Relaxed structures from a DFT study of Cu on Zr's site in HfZrO4 (P-1)

They can include metastable forms and reference structures, such as a clean host or a free molecule. Learned potentials proposed many of the starting structures, and made any amorphous part.

A periodic cell (CuHf12O48Zr11, charge +2, net moment 1 μB), relaxed in HSE06:
72
Lattice="-6.0065 5.1987 -5.2178 -6.0416 -5.2094 -5.2139 -3.3502 0.0228 10.493" pbc="T T T"
O -9.264 -0.162 -7.481
Hf -7.346 2.817 -6.314
Hf -7.255 -2.59 -6.237
Cu -10.268 0.405 -6.035
O -9.23 1.872 -6.029
O -10.983 -1.156 -5.354
O -6.287 -3.953 -5.124
O -6.257 1.254 -5.122
O -11.363 1.302 -4.955
O -8.172 -1.567 -4.643
O -8.086 3.503 -4.442
Hf -9.8 -2.789 -4.141
Hf -4.77 -2.746 -4.077
Hf -9.779 2.491 -4.038
Zr -6.912 -0.196 -3.699
Zr -12.05 -0.27 -3.616
O -8.609 0.926 -3.403
O -5.44 3.739 -2.793
O -10.455 -1.365 -2.713
O -5.318 -1.289 -2.69
O -5.851 -3.783 -2.577
O -5.807 1.295 -2.48
O -10.916 1.361 -2.411
O -7.69 -0.98 -1.893
O -12.764 -0.945 -1.756
O -2.482 -0.834 -1.776
O -7.701 4.292 -1.821
Zr -9.318 0.239 -1.536
Zr -4.23 0.224 -1.511
Zr -14.457 0.153 -1.446
Hf -6.456 -2.387 -1.106
Hf -6.439 2.843 -1.123
O -3.055 1.845 -0.902
O -8.128 1.698 -0.773
O -8.128 -3.559 -0.715
O -9.944 -1.306 -0.103
O -4.936 -1.231 -0.079
O -10.431 1.234 0.133
O -5.313 1.331 0.139
O -7.238 -1.708 0.808
O -7.198 3.485 0.816
O -12.299 -1.703 0.889
Hf -8.872 -2.894 1.113
Hf -8.893 2.402 1.107
Zr -10.928 -0.288 1.401
Zr -6.038 -0.203 1.542
Zr -0.853 -0.228 1.592
O -2.595 0.961 1.819
O -7.671 -4.287 1.938
O -7.786 0.85 1.866
O -12.732 0.703 2.037
O -4.482 -1.297 2.535
O -9.554 3.81 2.547
O -9.757 -1.401 2.647
O -10.008 -3.935 2.766
O -10.112 1.283 2.778
O -4.939 1.338 2.759
O -6.823 -0.956 3.462
Zr -3.361 0.223 3.719
Zr -8.463 0.243 3.77
Hf -5.612 -2.415 4.211
Hf -5.536 2.769 4.172
O -7.266 1.717 4.466
O -7.249 -3.619 4.67
O -4.045 -1.289 5.139
O -9.109 3.931 5.139
O -9.087 -1.312 5.217
O -4.442 1.265 5.377
O -6.288 -1.853 6.192
Hf -8.031 2.39 6.37
Zr -5.136 -0.231 6.799
O -6.844 0.861 7.052

A periodic cell (CuHf12O48Zr11, charge +1), relaxed in HSE06:
72
Lattice="-6.0065 5.1987 -5.2178 -6.0416 -5.2094 -5.2139 -3.3502 0.0228 10.493" pbc="T T T"
O -9.289 -0.24 -7.503
Hf -7.334 2.818 -6.319
Hf -7.249 -2.57 -6.223
Cu -10.205 0.399 -6.088
O -9.192 1.87 -6.042
O -10.955 -1.177 -5.371
O -6.27 -3.954 -5.124
O -6.255 1.245 -5.115
O -11.332 1.29 -4.987
O -8.163 -1.585 -4.614
O -8.089 3.507 -4.444
Hf -9.812 -2.786 -4.149
Hf -9.771 2.471 -4.051
Hf -4.721 -2.818 -4.045
Zr -6.893 -0.215 -3.688
Zr -12.038 -0.255 -3.645
O -8.6 0.915 -3.4
O -5.508 3.689 -2.817
O -10.449 -1.358 -2.716
O -5.297 -1.325 -2.682
O -5.904 -3.788 -2.561
O -5.802 1.265 -2.467
O -10.911 1.357 -2.42
O -7.675 -0.968 -1.871
O -12.748 -0.914 -1.761
O -2.468 -0.832 -1.784
O -7.699 4.31 -1.8
Zr -14.449 0.169 -1.46
Zr -9.325 0.227 -1.522
Zr -4.223 0.213 -1.509
Hf -6.448 -2.404 -1.096
Hf -6.434 2.839 -1.122
O -3.046 1.83 -0.895
O -8.137 1.702 -0.776
O -8.156 -3.525 -0.722
O -9.975 -1.282 -0.079
O -4.93 -1.237 -0.074
O -10.45 1.251 0.142
O -5.316 1.318 0.136
O -7.238 -1.712 0.823
O -7.182 3.476 0.822
O -12.29 -1.763 0.87
Hf -8.901 -2.861 1.114
Hf -8.892 2.398 1.107
Zr -11.034 -0.227 1.457
Zr -6.037 -0.203 1.543
Zr -0.852 -0.222 1.587
O -2.612 0.948 1.809
O -7.687 -4.299 1.894
O -12.839 0.685 1.887
O -7.784 0.847 1.857
O -4.478 -1.308 2.533
O -9.541 3.829 2.534
O -9.791 -1.371 2.666
O -10.003 -3.91 2.765
O -10.088 1.316 2.775
O -4.944 1.343 2.756
O -6.81 -0.932 3.458
Zr -3.357 0.234 3.715
Zr -8.474 0.23 3.77
Hf -5.601 -2.403 4.204
Hf -5.544 2.784 4.178
O -7.282 1.723 4.443
O -7.261 -3.564 4.601
O -4.028 -1.277 5.135
O -9.102 3.934 5.123
O -9.074 -1.318 5.229
O -4.448 1.266 5.373
O -6.282 -1.821 6.163
Hf -8.016 2.392 6.362
Zr -5.132 -0.229 6.789
O -6.85 0.849 7.049

A periodic cell (CuHf12O48Zr11, net moment 1 μB), relaxed in HSE06:
72
Lattice="-6.0065 5.1987 -5.2178 -6.0416 -5.2094 -5.2139 -3.3502 0.0228 10.493" pbc="T T T"
O -8.575 -0.859 -7.029
Cu -10.223 0.005 -7.038
Hf -7.382 -2.388 -6.283
O -9.099 1.737 -6.033
O -10.936 -1.131 -5.45
O -6.282 -3.914 -5.058
O -6.269 1.269 -5.101
O -11.477 1.467 -4.868
O -8.115 -1.728 -4.422
O -8.097 3.494 -4.443
Hf -9.836 -2.791 -4.121
Hf -9.841 2.414 -4.037
Zr -12.023 -0.157 -3.719
Zr -6.925 -0.24 -3.669
O -8.627 0.89 -3.425
O -5.423 3.739 -2.806
O -5.357 -1.413 -2.689
O -10.482 -1.323 -2.745
O -5.803 1.281 -2.466
O -5.737 -3.993 -2.38
O -10.897 1.355 -2.38
O -2.549 -0.956 -1.814
O -12.785 -0.865 -1.789
O -7.657 -0.911 -1.803
O -7.693 4.303 -1.82
Zr -14.474 0.25 -1.468
Zr -9.332 0.217 -1.473
Zr -4.242 0.218 -1.494
Hf -6.434 2.864 -1.097
Hf -6.426 -2.446 -1.021
O -8.164 1.73 -0.765
O -3.043 1.717 -0.798
O -8.177 -3.493 -0.742
O -10.045 -1.264 -0.095
O -4.886 -1.233 -0.081
O -5.359 1.318 0.14
O -10.476 1.28 0.203
O -12.352 -1.726 0.846
O -7.27 -1.646 0.807
O -7.174 3.523 0.798
Hf -8.943 -2.806 1.122
Hf -8.891 2.41 1.116
Zr -6.044 -0.196 1.547
Zr -0.906 -0.232 1.536
Zr -11.147 -0.219 1.569
O -2.608 0.932 1.843
O -7.756 -4.273 1.876
O -12.905 0.827 1.899
O -7.734 0.914 1.866
O -4.475 -1.318 2.534
O -9.555 3.884 2.533
O -9.621 -1.33 2.554
O -10.077 -3.847 2.801
O -10.04 1.37 2.789
O -4.926 1.37 2.762
O -6.782 -0.892 3.45
Zr -3.353 0.252 3.729
Zr -8.48 0.231 3.757
Hf -5.582 2.851 4.149
Hf -5.581 -2.377 4.203
Hf -10.615 2.872 4.181
O -7.278 -3.493 4.535
O -7.289 1.734 4.455
O -4.02 -1.253 5.145
O -9.105 3.97 5.127
O -9.135 -1.254 5.179
O -4.47 1.286 5.382
O -6.327 -1.736 6.099
Hf -8.061 -2.818 6.412
Hf -8.023 2.371 6.354
Zr -5.131 -0.211 6.785
O -6.845 0.874 7.089

A periodic cell (CuHf12O48Zr11, charge -1, net moment 2 μB), relaxed in HSE06:
72
Lattice="-6.0065 5.1987 -5.2178 -6.0416 -5.2094 -5.2139 -3.3502 0.0228 10.493" pbc="T T T"
O -8.517 -0.872 -7.044
Cu -10.156 0.142 -6.963
Hf -7.379 -2.382 -6.299
Hf -7.42 2.768 -6.3
O -9.151 1.67 -6.037
O -10.924 -1.213 -5.302
O -6.277 -3.94 -5.085
O -6.256 1.256 -5.095
O -11.525 1.406 -4.91
O -8.101 -1.735 -4.403
O -8.114 3.455 -4.431
Hf -9.85 -2.777 -4.12
Hf -9.842 2.338 -4.132
Zr -12.029 -0.184 -3.685
Zr -6.924 -0.228 -3.676
O -8.624 0.873 -3.372
O -5.34 -1.352 -2.714
O -10.473 -1.34 -2.683
O -5.289 3.868 -2.722
O -5.787 -3.897 -2.462
O -5.806 1.365 -2.476
O -10.915 1.327 -2.402
O -12.802 -0.882 -1.769
O -7.638 -0.896 -1.785
O -2.538 -0.88 -1.81
O -7.654 4.31 -1.819
Zr -14.513 0.218 -1.461
Zr -9.324 0.232 -1.462
Zr -4.246 0.234 -1.502
Hf -6.403 2.886 -1.052
Hf -6.426 -2.439 -1.049
O -8.195 -3.485 -0.769
O -8.143 1.737 -0.75
O -3.056 1.743 -0.798
O -10.034 -1.263 -0.077
O -4.906 -1.238 -0.103
O -5.364 1.296 0.144
O -10.474 1.283 0.186
O -12.35 -1.715 0.843
O -7.26 -1.673 0.818
O -7.212 3.526 0.818
Hf -8.933 -2.815 1.123
Hf -8.905 2.407 1.127
Zr -6.031 -0.22 1.538
Zr -0.887 -0.222 1.535
Zr -11.129 -0.228 1.572
O -12.847 0.891 1.841
O -2.61 0.894 1.815
O -7.781 -4.311 1.874
O -7.728 0.912 1.869
O -4.473 -1.351 2.51
O -9.571 -1.341 2.544
O -9.589 3.865 2.536
O -10.088 -3.847 2.79
O -10.044 1.349 2.786
O -4.919 1.357 2.756
O -6.769 -0.88 3.452
Zr -3.346 0.233 3.712
Zr -8.475 0.237 3.76
Hf -5.58 -2.384 4.178
Hf -5.564 2.841 4.163
O -7.299 -3.485 4.497
O -7.281 1.734 4.472
O -4.017 -1.254 5.129
O -9.14 -1.258 5.165
O -9.148 3.938 5.156
O -4.472 1.283 5.375
O -6.33 -1.72 6.077
Hf -8.07 -2.805 6.388
Hf -8.037 2.411 6.358
Zr -5.142 -0.206 6.784
O -6.856 0.897 7.079

A periodic cell (CuHf12O48Zr11, charge -2, net moment 1 μB), relaxed in HSE06:
72
Lattice="-6.0065 5.1987 -5.2178 -6.0416 -5.2094 -5.2139 -3.3502 0.0228 10.493" pbc="T T T"
O -8.49 -0.826 -6.945
Hf -7.364 -2.377 -6.305
Hf -7.352 2.823 -6.281
Cu -9.946 0.128 -6.117
O -9.046 1.793 -5.994
O -10.927 -1.329 -5.268
O -6.271 -3.953 -5.157
O -6.253 1.258 -5.082
O -11.358 1.251 -5.047
O -8.1 -1.758 -4.376
O -8.074 3.491 -4.388
Hf -9.836 -2.836 -4.102
Hf -9.778 2.398 -4.117
Zr -12.042 -0.226 -3.672
Zr -6.898 -0.248 -3.662
O -8.618 0.856 -3.385
O -5.448 3.728 -2.769
O -10.464 -1.348 -2.679
O -5.291 -1.339 -2.696
O -6.007 -3.76 -2.61
O -5.813 1.281 -2.45
O -10.922 1.336 -2.441
O -7.631 -0.905 -1.767
O -2.491 -0.849 -1.8
O -7.649 4.338 -1.751
O -12.773 -0.855 -1.749
Zr -14.508 0.241 -1.48
Zr -9.351 0.213 -1.463
Zr -4.233 0.208 -1.492
Hf -6.417 -2.462 -1.088
Hf -6.421 2.845 -1.083
O -8.205 -3.464 -0.772
O -8.163 1.731 -0.777
O -3.052 1.744 -0.801
O -10.037 -1.264 -0.068
O -4.891 -1.278 -0.089
O -5.36 1.248 0.147
O -10.481 1.283 0.162
O -7.2 3.478 0.842
O -12.342 -1.762 0.879
O -7.205 -1.745 0.851
Hf -8.948 -2.79 1.125
Hf -8.923 2.391 1.119
Zr -6.033 -0.233 1.542
Zr -11.271 -0.171 1.634
Zr -0.821 -0.191 1.574
O -12.883 0.898 1.692
O -7.765 -4.331 1.823
O -2.651 0.836 1.814
O -7.749 0.872 1.834
O -4.466 -1.345 2.526
O -9.561 3.882 2.519
O -9.566 -1.338 2.559
O -10.076 -3.833 2.751
O -10.037 1.382 2.786
O -4.937 1.362 2.764
O -6.752 -0.844 3.463
Zr -8.492 0.227 3.747
Zr -3.34 0.234 3.722
Hf -5.586 -2.384 4.177
Hf -5.566 2.832 4.185
O -7.338 -3.409 4.395
O -7.298 1.748 4.444
O -4.006 -1.256 5.133
O -9.098 3.958 5.139
O -9.147 -1.244 5.177
O -4.477 1.281 5.368
O -6.323 -1.705 6.065
Hf -8.069 -2.838 6.384
Hf -8.05 2.399 6.373
Zr -5.143 -0.208 6.776
O -6.857 0.887 7.082

A periodic cell (CuHf12O48Zr11, charge -3), relaxed in HSE06:
72
Lattice="-6.0065 5.1987 -5.2178 -6.0416 -5.2094 -5.2139 -3.3502 0.0228 10.493" pbc="T T T"
O -8.406 -0.96 -7.088
Hf -7.333 -2.403 -6.318
Hf -7.392 2.818 -6.279
Cu -9.773 0.001 -6.013
O -9.08 1.821 -5.988
O -6.251 -3.977 -5.158
O -10.985 -1.329 -5.213
O -6.264 1.253 -5.088
O -11.563 1.427 -4.916
O -8.096 -1.752 -4.394
O -8.094 3.513 -4.399
Hf -9.804 2.363 -4.154
Hf -9.843 -2.811 -4.109
Zr -6.904 -0.25 -3.662
Zr -12.036 -0.192 -3.693
O -8.599 0.885 -3.364
O -5.471 3.719 -2.786
O -10.457 -1.34 -2.672
O -5.286 -1.335 -2.707
O -6.02 -3.75 -2.629
O -5.811 1.286 -2.452
O -10.914 1.319 -2.423
O -12.785 -0.858 -1.775
O -7.637 -0.901 -1.785
O -2.505 -0.848 -1.819
O -7.663 4.348 -1.759
Zr -14.511 0.23 -1.494
Zr -9.34 0.221 -1.465
Zr -4.239 0.222 -1.498
Hf -6.416 -2.466 -1.091
Hf -6.429 2.867 -1.077
O -8.227 -3.449 -0.794
O -8.149 1.731 -0.766
O -3.051 1.739 -0.795
O -10.06 -1.257 -0.074
O -4.898 -1.243 -0.103
O -10.464 1.303 0.148
O -5.366 1.268 0.141
O -12.375 -1.75 0.828
O -7.26 -1.665 0.811
O -7.245 3.522 0.823
Hf -8.94 -2.787 1.111
Hf -8.925 2.401 1.117
Zr -6.039 -0.227 1.528
Zr -11.264 -0.193 1.608
Zr -0.835 -0.195 1.568
O -12.857 0.91 1.645
O -7.796 -4.326 1.822
O -2.662 0.848 1.807
O -7.738 0.911 1.843
O -4.48 -1.355 2.509
O -9.468 -1.35 2.539
O -9.579 3.884 2.508
O -10.092 -3.841 2.746
O -10.049 1.372 2.785
O -4.944 1.371 2.75
O -6.745 -0.837 3.452
Zr -8.495 0.224 3.735
Zr -3.353 0.243 3.707
Hf -5.587 -2.382 4.164
Hf -5.577 2.84 4.167
O -7.342 -3.406 4.374
O -7.303 1.742 4.434
O -4.018 -1.243 5.118
O -9.111 3.944 5.124
O -9.143 -1.248 5.169
O -4.49 1.29 5.358
O -6.329 -1.698 6.049
Hf -8.066 -2.845 6.381
Hf -8.062 2.399 6.355
Zr -5.151 -0.203 6.762
O -6.858 0.902 7.071

A periodic cell (CuHf12O48Zr11, charge -1), relaxed in HSE06:
72
Lattice="-6.0065 5.1987 -5.2178 -6.0416 -5.2094 -5.2139 -3.3502 0.0228 10.493" pbc="T T T"
O -8.56 -0.738 -6.847
Hf -7.375 -2.383 -6.278
Hf -7.316 2.825 -6.3
Cu -9.927 0.159 -6.001
O -9.054 1.735 -6.01
O -10.876 -1.293 -5.327
O -6.282 -3.939 -5.162
O -11.249 1.175 -5.099
O -6.253 1.266 -5.09
O -8.097 -1.763 -4.364
O -8.081 3.479 -4.42
Hf -9.819 -2.852 -4.092
Hf -9.765 2.418 -4.084
Zr -6.899 -0.239 -3.67
Zr -12.05 -0.243 -3.646
O -8.622 0.86 -3.393
O -5.455 3.726 -2.784
O -10.471 -1.357 -2.691
O -5.299 -1.334 -2.698
O -6.015 -3.761 -2.61
O -10.93 1.347 -2.452
O -5.81 1.275 -2.455
O -7.636 -0.903 -1.77
O -2.499 -0.882 -1.806
O -7.657 4.325 -1.765
O -12.771 -0.861 -1.748
Zr -14.505 0.25 -1.483
Zr -9.358 0.212 -1.475
Zr -4.228 0.199 -1.498
Hf -6.441 -2.439 -1.115
Hf -6.426 2.836 -1.114
O -8.198 -3.475 -0.762
O -8.168 1.732 -0.788
O -3.049 1.737 -0.801
O -10.028 -1.264 -0.073
O -4.896 -1.299 -0.087
O -5.35 1.261 0.144
O -10.486 1.28 0.16
O -7.157 3.461 0.827
O -7.194 -1.767 0.852
O -12.337 -1.748 0.897
Hf -8.958 -2.787 1.129
Hf -8.914 2.392 1.108
Zr -6.039 -0.231 1.543
Zr -0.824 -0.187 1.575
Zr -11.285 -0.135 1.626
O -12.894 0.914 1.718
O -7.747 -4.328 1.818
O -2.653 0.83 1.813
O -7.759 0.861 1.823
O -4.464 -1.341 2.528
O -9.551 3.879 2.52
O -9.657 -1.327 2.58
O -10.066 -3.831 2.758
O -10.039 1.387 2.775
O -4.935 1.355 2.768
O -6.771 -0.855 3.449
Zr -8.492 0.231 3.747
Zr -3.342 0.231 3.73
Hf -5.596 -2.377 4.178
Hf -5.561 2.826 4.192
O -7.336 -3.416 4.407
O -7.295 1.746 4.447
O -4.003 -1.259 5.137
O -9.104 3.962 5.128
O -9.154 -1.236 5.174
O -4.474 1.282 5.373
O -6.329 -1.696 6.057
Hf -8.073 -2.827 6.385
Hf -8.039 2.395 6.372
Zr -5.142 -0.21 6.778
O -6.849 0.889 7.091

A periodic cell (CuHf12O48Zr11, charge +3), relaxed in HSE06:
72
Lattice="-6.0065 5.1987 -5.2178 -6.0416 -5.2094 -5.2139 -3.3502 0.0228 10.493" pbc="T T T"
O -8.598 -0.704 -7.074
Cu -11.1 0.07 -6.524
Hf -7.359 -2.437 -6.308
Hf -7.281 2.808 -6.304
O -9.184 1.91 -6.215
O -10.996 -1.244 -5.282
O -6.262 -3.897 -5.129
O -11.422 1.225 -5.103
O -6.276 1.254 -5.12
O -8.094 -1.709 -4.451
O -8.096 3.458 -4.412
Hf -9.815 -2.786 -4.108
Hf -4.783 -2.667 -4.078
Hf -9.832 2.418 -4.108
Zr -6.962 -0.184 -3.696
Zr -12.082 -0.237 -3.586
O -8.662 0.894 -3.451
O -10.496 -1.347 -2.682
O -5.389 -1.304 -2.674
O -5.295 3.946 -2.622
O -5.723 -3.864 -2.481
O -10.944 1.379 -2.464
O -5.811 1.387 -2.488
O -7.697 -0.884 -1.818
O -2.529 -0.906 -1.762
O -7.637 4.323 -1.813
O -12.818 -0.94 -1.721
Zr -9.376 0.22 -1.514
Zr -4.236 0.235 -1.488
Zr -14.544 0.139 -1.437
Hf -6.499 -2.339 -1.04
Hf -6.493 2.789 -1.043
O -8.177 1.706 -0.752
O -3.077 1.811 -0.844
O -8.152 -3.51 -0.707
O -10.029 -1.262 -0.07
O -4.909 -1.274 -0.077
O -10.453 1.277 0.141
O -5.347 1.283 0.155
O -7.236 -1.679 0.812
O -13.027 0.803 0.793
O -7.244 3.517 0.841
O -12.294 -1.785 0.963
Hf -8.903 2.379 1.142
Hf -8.92 -2.831 1.162
Zr -11.088 -0.23 1.457
Zr -0.917 -0.218 1.52
Zr -6.02 -0.211 1.573
O -2.58 0.935 1.826
O -7.723 0.903 1.906
O -7.696 -4.215 2.037
O -4.428 -1.325 2.536
O -9.624 -1.353 2.56
O -9.55 3.855 2.59
O -10.077 -3.894 2.797
O -10.106 1.312 2.766
O -4.905 1.343 2.781
O -6.798 -0.978 3.46
Zr -3.316 0.25 3.74
Zr -8.465 0.222 3.757
Hf -5.466 -2.33 4.188
Hf -5.559 2.775 4.199
O -7.279 1.702 4.534
O -7.091 -3.711 4.716
O -9.11 -1.278 5.172
O -3.998 -1.251 5.163
O -9.121 3.928 5.222
O -4.445 1.275 5.402
O -6.324 -1.755 6.105
Hf -8.009 2.397 6.4
Zr -5.153 -0.202 6.81
O -6.868 0.85 7.1

A periodic cell (CuHf12O48Zr11, charge +3), relaxed in DD-RSH-CAM:
72
Lattice="-6.0065 5.1987 -5.2178 -6.0416 -5.2094 -5.2139 -3.3502 0.0228 10.493" pbc="T T T"
Cu -10.287 1.122 -6.777
Hf -7.282 -2.648 -6.289
O -9.56 -0.957 -5.855
O -8.875 1.645 -5.878
O -10.771 -1.397 -5.323
O -11.248 1.306 -5.203
O -6.238 -3.937 -5.11
O -6.171 1.279 -5.114
O -8.552 -1.331 -4.938
O -8.116 3.592 -4.513
Hf -9.737 2.421 -4.111
Zr -12.025 -0.172 -3.672
Zr -6.849 -0.104 -3.673
Zr -6.85 4.917 -3.665
O -8.506 1.012 -3.299
O -5.46 3.682 -2.787
O -10.49 -1.385 -2.732
O -5.332 -1.343 -2.717
O -5.811 -3.866 -2.512
O -5.777 1.208 -2.468
O -10.886 1.315 -2.494
O -7.788 -1.089 -2.077
O -2.529 -0.982 -1.917
O -12.78 -0.95 -1.868
O -7.718 4.204 -1.871
Zr -14.405 0.174 -1.482
Zr -9.337 0.201 -1.541
Zr -4.183 0.151 -1.504
Hf -6.472 2.767 -1.17
Hf -6.543 -2.362 -1.102
O -8.143 -3.577 -0.662
O -8.092 1.609 -0.724
O -2.958 1.607 -0.679
O -4.947 -1.304 -0.119
O -10.04 -1.249 -0.094
O -10.438 1.305 0.132
O -5.321 1.23 0.162
O -7.35 -1.59 0.677
O -7.072 3.526 0.704
O -12.383 -1.577 0.837
Hf -8.951 -2.815 1.103
Hf -8.835 2.413 1.098
Hf -3.858 2.229 1.199
Zr -6.073 -0.264 1.529
Zr -11.169 -0.066 1.455
O -7.628 -4.202 1.905
O -7.693 0.943 1.923
O -2.479 1.009 1.933
O -12.78 1.071 2.139
O -4.509 -1.336 2.503
O -9.521 3.883 2.484
O -9.999 -1.304 2.632
O -10.005 1.362 2.746
O -9.955 -3.891 2.767
O -4.898 1.294 2.785
O -6.937 -1.052 3.328
Zr -3.312 0.199 3.745
Zr -8.469 0.258 3.745
Hf -5.587 -2.377 4.137
Hf -10.623 2.861 4.149
Hf -5.543 2.817 4.167
O -7.204 1.663 4.501
O -7.184 -3.623 4.617
O -4.015 -1.283 5.109
O -9.089 3.953 5.114
O -9.298 -1.325 5.226
O -4.444 1.298 5.389
O -6.39 -1.607 5.942
Hf -8.033 -2.756 6.343
Hf -7.963 2.404 6.356
Zr -5.131 -0.224 6.75
O -6.75 0.984 7.173

A periodic cell (CuHf12O48Zr11, charge +2, net moment 1 μB), relaxed in DD-RSH-CAM:
72
Lattice="-6.0065 5.1987 -5.2178 -6.0416 -5.2094 -5.2139 -3.3502 0.0228 10.493" pbc="T T T"
O -9.252 -0.121 -7.613
Hf -7.352 2.82 -6.304
Hf -7.251 -2.598 -6.228
Cu -10.299 0.367 -6.086
O -9.195 1.841 -5.964
O -10.997 -1.195 -5.31
O -6.275 -3.948 -5.106
O -6.245 1.257 -5.112
O -11.403 1.341 -4.931
O -8.176 -1.562 -4.646
O -8.079 3.538 -4.44
Hf -9.801 -2.79 -4.132
Hf -4.768 -2.733 -4.087
Hf -9.746 2.502 -4.041
Zr -6.921 -0.186 -3.704
Zr -12.067 -0.313 -3.601
O -8.597 0.944 -3.375
O -5.45 3.732 -2.785
O -10.467 -1.367 -2.696
O -5.342 -1.281 -2.704
O -5.816 -3.783 -2.55
O -5.796 1.29 -2.469
O -10.908 1.359 -2.418
O -7.707 -0.976 -1.91
O -12.783 -0.976 -1.774
O -2.506 -0.866 -1.801
O -7.698 4.287 -1.818
Zr -9.325 0.244 -1.532
Zr -4.229 0.222 -1.511
Zr -14.453 0.151 -1.442
Hf -6.478 -2.361 -1.121
Hf -6.443 2.833 -1.108
O -3.039 1.812 -0.865
O -8.124 1.682 -0.754
O -8.124 -3.56 -0.704
O -9.952 -1.308 -0.1
O -4.944 -1.237 -0.093
O -10.43 1.235 0.131
O -5.304 1.317 0.148
O -7.242 -1.698 0.791
O -7.229 3.491 0.808
O -12.304 -1.703 0.862
Hf -8.864 -2.899 1.117
Hf -8.904 2.395 1.114
Zr -10.934 -0.292 1.394
Zr -6.037 -0.205 1.542
Zr -0.847 -0.221 1.61
O -2.576 0.973 1.85
O -7.657 -4.288 1.943
O -12.695 0.772 1.95
O -7.769 0.862 1.881
O -4.483 -1.289 2.528
O -9.577 3.812 2.544
O -9.777 -1.407 2.646
O -9.989 -3.945 2.782
O -10.087 1.284 2.783
O -4.924 1.331 2.769
O -6.833 -0.968 3.432
Zr -3.352 0.218 3.725
Zr -8.458 0.243 3.766
Hf -5.618 -2.411 4.198
Hf -5.535 2.756 4.183
O -7.255 1.689 4.487
O -7.258 -3.61 4.65
O -4.058 -1.293 5.136
O -9.112 3.934 5.137
O -9.1 -1.31 5.209
O -4.426 1.261 5.386
O -6.311 -1.813 6.15
Hf -8.028 2.388 6.374
Zr -5.14 -0.234 6.802
O -6.826 0.886 7.083

A periodic cell (CuHf12O48Zr11, charge +1), relaxed in DD-RSH-CAM:
72
Lattice="-6.0065 5.1987 -5.2178 -6.0416 -5.2094 -5.2139 -3.3502 0.0228 10.493" pbc="T T T"
O -9.29 -0.216 -7.5
Hf -7.342 2.818 -6.32
Hf -7.238 -2.579 -6.219
Cu -10.207 0.406 -6.091
O -9.172 1.844 -6.005
O -10.959 -1.17 -5.392
O -6.257 -3.956 -5.114
O -6.244 1.242 -5.109
O -11.311 1.281 -4.984
O -8.165 -1.576 -4.629
O -8.098 3.526 -4.458
Hf -9.802 -2.79 -4.148
Hf -4.723 -2.815 -4.048
Hf -9.767 2.472 -4.048
Zr -12.044 -0.256 -3.652
Zr -6.898 -0.216 -3.688
O -8.587 0.928 -3.377
O -5.526 3.684 -2.827
O -10.463 -1.354 -2.732
O -5.312 -1.323 -2.688
O -5.887 -3.79 -2.552
O -5.789 1.256 -2.458
O -10.897 1.354 -2.411
O -7.691 -0.982 -1.89
O -12.767 -0.939 -1.791
O -2.49 -0.861 -1.812
O -7.711 4.295 -1.82
Zr -14.443 0.165 -1.461
Zr -9.325 0.227 -1.517
Zr -4.22 0.211 -1.507
Hf -6.459 -2.399 -1.098
Hf -6.44 2.838 -1.127
O -3.022 1.794 -0.863
O -8.128 1.684 -0.759
O -8.147 -3.543 -0.703
O -9.993 -1.284 -0.084
O -4.943 -1.242 -0.083
O -5.305 1.322 0.142
O -10.441 1.253 0.154
O -12.314 -1.737 0.847
O -7.253 -1.69 0.803
O -7.191 3.495 0.796
Hf -8.895 -2.863 1.117
Hf -8.889 2.396 1.107
Zr -11.048 -0.226 1.457
Zr -6.039 -0.204 1.542
Zr -0.86 -0.223 1.588
O -2.598 0.963 1.833
O -7.672 -4.284 1.911
O -12.807 0.735 1.922
O -7.762 0.87 1.878
O -4.49 -1.303 2.524
O -9.559 3.829 2.522
O -9.814 -1.37 2.66
O -9.987 -3.919 2.773
O -10.067 1.312 2.784
O -4.93 1.342 2.766
O -6.825 -0.95 3.432
Zr -3.355 0.232 3.716
Zr -8.467 0.232 3.769
Hf -5.608 -2.405 4.199
Hf -5.548 2.785 4.174
O -7.268 1.701 4.465
O -7.253 -3.584 4.616
O -4.041 -1.278 5.126
O -9.115 3.931 5.11
O -9.083 -1.319 5.223
O -4.437 1.271 5.381
O -6.301 -1.793 6.133
Hf -8.02 2.387 6.36
Zr -5.136 -0.23 6.788
O -6.833 0.875 7.077
